Relaxed crystal structures

Al2SnO5 (Cmcm), relaxed in r2SCAN+rVV10:
{"group": "Cmcm", "cell": {"a": 3.63, "b": 9.557, "c": 10.03}, "sites": [["Al", "8f", 0, 0.136, 0.0531], ["Sn", "4c", 0, 0.8128, 0.25], ["O", "4c", 0, 0.2217, 0.25], ["O", "8f", 0, 0.0437, 0.6098], ["O", "8f", 0, 0.3106, 0.5657]]}

Al2SnO5 (C2/c), relaxed in r2SCAN+rVV10:
{"group": "C2/c", "cell": {"a": 9.582, "b": 5.52, "c": 7.005, "beta": 107.98}, "sites": [["Sn", "4a", 0, 0, 0], ["Al", "8f", 0.1151, 0.4942, 0.4011], ["O", "8f", 0.2004, 0.0382, 0.0099], ["O", "8f", 0.0654, 0.6468, 0.1269], ["O", "4e", 0, 0.236, 0.25]]}

Al2SnO5 (C2/c), relaxed in r2SCAN+rVV10:
{"group": "C2/c", "cell": {"a": 9.55, "b": 5.096, "c": 6.985, "beta": 110.79}, "sites": [["Sn", "4a", 0, 0, 0], ["Al", "8f", 0.1304, 0.5093, 0.2153], ["O", "8f", 0.1971, 0.1669, 0.6678], ["O", "8f", 0.0834, 0.644, 0.4431], ["O", "4e", 0, 0.2184, 0.25]]}
